Relaxed surfaces of ZnIr4Be3 (P4/mmm)

Miller indices refer to the conventional cell with roughly a = 2.8 Å, c = 11.7 Å. A slab's termination, or an adsorbate's site, needn't be the most stable one. Unless it was free, the lattice is the bulk crystal's, which may come from another functional.

A (001) slab (6 Be, 8 Ir and 2 Zn atoms), relaxed in RPBE:
16
Lattice="2.8403 0 0 0 5.6805 0 0 0 26.16" pbc="T T F"
Zn 0 0 7.388
Ir 1.42 1.534 8.939
Ir 1.42 4.147 8.939
Be 0 0 10.205
Be 0 2.84 10.415
Ir 1.42 1.387 11.709
Ir 1.42 4.294 11.709
Be 0 2.84 13.023
Be 0 0 13.137
Ir 1.42 1.454 14.451
Ir 1.42 4.227 14.451
Be 0 0 15.745
Be 0 2.84 15.955
Ir 1.42 1.307 17.221
Ir 1.42 4.374 17.221
Zn 0 2.84 18.772

A (001) slab with H added as an adsorbate (12 Be, 1 H, 16 Ir and 4 Zn atoms), relaxed in RPBE with the first 22 atoms held:
33
Lattice="5.6805 0 0 0 5.6805 0 0 0 26.16" pbc="T T F"
Zn 0 0 6.138
Zn 2.84 0 6.138
Ir 1.42 1.534 7.689
Ir 4.26 1.534 7.689
Ir 1.42 4.147 7.689
Ir 4.26 4.147 7.689
Be 0 0 8.955
Be 2.84 0 8.955
Be 0 2.84 9.165
Be 2.84 2.84 9.165
Ir 1.42 1.387 10.459
Ir 4.26 1.387 10.459
Ir 1.42 4.294 10.459
Ir 4.26 4.294 10.459
Be 0 2.84 11.773
Be 2.84 2.84 11.773
Be 0 0 11.887
Be 2.84 0 11.887
Ir 1.42 1.454 13.201
Ir 4.26 1.454 13.201
Ir 1.42 4.227 13.201
Ir 4.26 4.227 13.201
Be 2.895 0.002 14.543
Be 5.626 5.678 14.542
Be 0.041 2.843 14.683
Be 2.798 2.837 14.682
Ir 1.418 1.301 15.975
Ir 4.262 1.409 15.994
Ir 4.259 4.272 15.994
Ir 1.424 4.379 15.974
H 4.264 5.68 17.058
Zn 0.04 2.844 17.584
Zn 2.801 2.836 17.584

A (001) slab with H added as an adsorbate (12 Be, 1 H, 16 Ir and 4 Zn atoms), relaxed in RPBE with the first 22 atoms held:
33
Lattice="5.6805 0 0 0 5.6805 0 0 0 26.16" pbc="T T F"
Zn 0 0 6.138
Zn 2.84 0 6.138
Ir 1.42 1.534 7.689
Ir 4.26 1.534 7.689
Ir 1.42 4.147 7.689
Ir 4.26 4.147 7.689
Be 0 0 8.955
Be 2.84 0 8.955
Be 0 2.84 9.165
Be 2.84 2.84 9.165
Ir 1.42 1.387 10.459
Ir 4.26 1.387 10.459
Ir 1.42 4.294 10.459
Ir 4.26 4.294 10.459
Be 0 2.84 11.773
Be 2.84 2.84 11.773
Be 0 0 11.887
Be 2.84 0 11.887
Ir 1.42 1.454 13.201
Ir 4.26 1.454 13.201
Ir 1.42 4.227 13.201
Ir 4.26 4.227 13.201
Be 0 0 14.478
Be 2.84 0 14.532
Be 0 2.84 14.707
Be 2.84 2.84 14.676
Ir 1.433 1.34 15.989
Ir 4.248 1.34 15.989
Ir 1.433 4.341 15.989
Ir 4.248 4.341 15.989
H 0 0 16.467
Zn 0 2.84 17.562
Zn 2.84 2.84 17.597

A (001) slab with OH added as an adsorbate (12 Be, 1 H, 16 Ir, 1 O and 4 Zn atoms), relaxed in RPBE with the first 22 atoms held:
34
Lattice="5.6805 0 0 0 5.6805 0 0 0 26.16" pbc="T T F"
Zn 0 0 6.138
Zn 2.84 0 6.138
Ir 1.42 1.534 7.689
Ir 4.26 1.534 7.689
Ir 1.42 4.147 7.689
Ir 4.26 4.147 7.689
Be 0 0 8.955
Be 2.84 0 8.955
Be 0 2.84 9.165
Be 2.84 2.84 9.165
Ir 1.42 1.387 10.459
Ir 4.26 1.387 10.459
Ir 1.42 4.294 10.459
Ir 4.26 4.294 10.459
Be 0 2.84 11.773
Be 2.84 2.84 11.773
Be 0 0 11.887
Be 2.84 0 11.887
Ir 1.42 1.454 13.201
Ir 4.26 1.454 13.201
Ir 1.42 4.227 13.201
Ir 4.26 4.227 13.201
Be 0.017 5.678 14.493
Be 2.823 5.679 14.493
Be 0.05 2.845 14.712
Be 2.79 2.844 14.712
Ir 4.261 1.323 15.919
Ir 4.26 4.357 15.927
Ir 1.42 1.294 16.017
Ir 1.421 4.381 16.034
Zn 0.011 2.847 17.624
Zn 2.83 2.845 17.624
O 4.261 2.753 19.064
H 4.261 1.901 19.534

A (001) slab with OH added as an adsorbate (12 Be, 1 H, 16 Ir, 1 O and 4 Zn atoms), relaxed in RPBE with the first 22 atoms held:
34
Lattice="5.6805 0 0 0 5.6805 0 0 0 26.16" pbc="T T F"
Zn 0 0 6.138
Zn 2.84 0 6.138
Ir 1.42 1.534 7.689
Ir 4.26 1.534 7.689
Ir 1.42 4.147 7.689
Ir 4.26 4.147 7.689
Be 0 0 8.955
Be 2.84 0 8.955
Be 0 2.84 9.165
Be 2.84 2.84 9.165
Ir 1.42 1.387 10.459
Ir 4.26 1.387 10.459
Ir 1.42 4.294 10.459
Ir 4.26 4.294 10.459
Be 0 2.84 11.773
Be 2.84 2.84 11.773
Be 0 0 11.887
Be 2.84 0 11.887
Ir 1.42 1.454 13.201
Ir 4.26 1.454 13.201
Ir 1.42 4.227 13.201
Ir 4.26 4.227 13.201
Be 0 0 14.466
Be 2.84 0 14.518
Be 0 2.841 14.7
Be 2.84 2.839 14.709
Ir 1.393 1.307 15.971
Ir 4.287 1.307 15.971
Ir 1.398 4.376 15.97
Ir 4.283 4.376 15.97
Zn 2.84 2.834 17.498
Zn 0 2.853 17.715
O 0 2.759 19.576
H 0 3.635 19.997
